Relaxed structures: Y4RhAl

In Y4RhAl, one Rh atom in 4 was replaced by Ag or Au. All runs used one cell of 24 atoms, in which the atoms and the lattice relaxed.

Y4RhAl (F-43m), relaxed in r2SCAN+SOC:
{"group": "F-43m", "cell": {"a": 13.52}, "sites": [["Al", "16e", 0.1726, 0.1726, 0.3274], ["Rh", "16e", 0.108, 0.108, 0.892], ["Y", "16e", 0.1015, 0.1015, 0.1015], ["Y", "24f", 0, 0, 0.3126], ["Y", "24g", 0.0573, 0.25, 0.75]]}

Ag substituting for Rh in Y4RhAl (F-43m), 1 in 4, relaxed in r2SCAN:
{"group": "R3m", "cell": {"a": 9.648, "c": 23.353}, "sites": [["Ag", "3a", 0, 0, 0.1053], ["Al", "3a", 0, 0, 0.6721], ["Al", "9b", 0.2056, 0.1028, 0.7773], ["Rh", "9b", 0.0448, 0.5224, 0.6336], ["Y", "3a", 0, 0, 0.9025], ["Y", "9b", 0.0774, 0.5387, 0.9793], ["Y", "9b", 0.0864, 0.5432, 0.2273], ["Y", "9b", 0.1908, 0.3816, 0.6987], ["Y", "9b", 0.2002, 0.4004, 0.8551], ["Y", "9b", 0.2086, 0.4171, 0.1021]]}

Ag substituting for Rh in Y4RhAl (F-43m), 1 in 4, relaxed in PBEsol:
{"group": "R3m", "cell": {"a": 9.519, "c": 23.068}, "sites": [["Ag", "3a", 0, 0, 0.1048], ["Al", "3a", 0, 0, 0.6718], ["Al", "9b", 0.2055, 0.1028, 0.7774], ["Rh", "9b", 0.0454, 0.5227, 0.6338], ["Y", "3a", 0, 0, 0.9023], ["Y", "9b", 0.0775, 0.5388, 0.9792], ["Y", "9b", 0.0866, 0.5433, 0.2273], ["Y", "9b", 0.1905, 0.3809, 0.6988], ["Y", "9b", 0.2003, 0.4005, 0.8549], ["Y", "9b", 0.2091, 0.4182, 0.1022]]}

Ag substituting for Rh in Y4RhAl (F-43m), 1 in 4, relaxed in r2SCAN+SOC:
{"group": "R3m", "cell": {"a": 9.648, "c": 23.352}, "sites": [["Ag", "3a", 0, 0, 0.1053], ["Al", "3a", 0, 0, 0.672], ["Al", "9b", 0.2056, 0.1028, 0.7773], ["Rh", "9b", 0.0447, 0.5223, 0.6336], ["Y", "3a", 0, 0, 0.9025], ["Y", "9b", 0.0774, 0.5387, 0.9793], ["Y", "9b", 0.0863, 0.5431, 0.2273], ["Y", "9b", 0.1908, 0.3817, 0.6987], ["Y", "9b", 0.2002, 0.4003, 0.855], ["Y", "9b", 0.2086, 0.4172, 0.1021]]}

Ag substituting for Rh in Y4RhAl (F-43m), 1 in 4, relaxed in HSE06:
{"group": "R3m", "cell": {"a": 9.664, "c": 23.353}, "sites": [["Ag", "3a", 0, 0, 0.1048], ["Al", "3a", 0, 0, 0.6716], ["Al", "9b", 0.2067, 0.1034, 0.7778], ["Rh", "9b", 0.0446, 0.5223, 0.6339], ["Y", "3a", 0, 0, 0.9035], ["Y", "9b", 0.0783, 0.5392, 0.9789], ["Y", "9b", 0.086, 0.543, 0.2272], ["Y", "9b", 0.1902, 0.3805, 0.6984], ["Y", "9b", 0.2004, 0.4007, 0.8555], ["Y", "9b", 0.2079, 0.4158, 0.1018]]}

Au substituting for Rh in Y4RhAl (F-43m), 1 in 4, relaxed in r2SCAN:
{"group": "R3m", "cell": {"a": 9.627, "c": 23.402}, "sites": [["Al", "3a", 0, 0, 0.6723], ["Al", "9b", 0.2061, 0.103, 0.7769], ["Au", "3a", 0, 0, 0.1063], ["Rh", "9b", 0.0447, 0.5223, 0.6327], ["Y", "3a", 0, 0, 0.9016], ["Y", "9b", 0.0771, 0.5386, 0.9798], ["Y", "9b", 0.0859, 0.5429, 0.2278], ["Y", "9b", 0.1929, 0.3858, 0.699], ["Y", "9b", 0.2011, 0.4021, 0.8545], ["Y", "9b", 0.2082, 0.4165, 0.1026]]}

Au substituting for Rh in Y4RhAl (F-43m), 1 in 4, relaxed in PBEsol:
{"group": "R3m", "cell": {"a": 9.502, "c": 23.116}, "sites": [["Al", "3a", 0, 0, 0.672], ["Al", "9b", 0.206, 0.103, 0.777], ["Au", "3a", 0, 0, 0.1059], ["Rh", "9b", 0.0454, 0.5227, 0.6329], ["Y", "3a", 0, 0, 0.9014], ["Y", "9b", 0.0773, 0.5386, 0.9797], ["Y", "9b", 0.0862, 0.5431, 0.2277], ["Y", "9b", 0.1924, 0.3849, 0.6991], ["Y", "9b", 0.201, 0.402, 0.8545], ["Y", "9b", 0.2088, 0.4175, 0.1027]]}

Au substituting for Rh in Y4RhAl (F-43m), 1 in 4, relaxed in r2SCAN+SOC:
{"group": "R3m", "cell": {"a": 9.62, "c": 23.42}, "sites": [["Al", "3a", 0, 0, 0.6723], ["Al", "9b", 0.2063, 0.1031, 0.7768], ["Au", "3a", 0, 0, 0.1065], ["Rh", "9b", 0.0446, 0.5223, 0.6324], ["Y", "3a", 0, 0, 0.9013], ["Y", "9b", 0.0771, 0.5386, 0.98], ["Y", "9b", 0.0857, 0.5429, 0.2279], ["Y", "9b", 0.1934, 0.3868, 0.699], ["Y", "9b", 0.2013, 0.4025, 0.8544], ["Y", "9b", 0.2081, 0.4162, 0.1028]]}

Au substituting for Rh in Y4RhAl (F-43m), 1 in 4, relaxed in HSE06:
{"group": "R3m", "cell": {"a": 9.64, "c": 23.399}, "sites": [["Al", "3a", 0, 0, 0.6719], ["Al", "9b", 0.2073, 0.1036, 0.7773], ["Au", "3a", 0, 0, 0.106], ["Rh", "9b", 0.0444, 0.5222, 0.6329], ["Y", "3a", 0, 0, 0.9026], ["Y", "9b", 0.0779, 0.539, 0.9794], ["Y", "9b", 0.0856, 0.5428, 0.2277], ["Y", "9b", 0.1926, 0.3852, 0.6987], ["Y", "9b", 0.2013, 0.4026, 0.8548], ["Y", "9b", 0.2074, 0.4147, 0.1024]]}
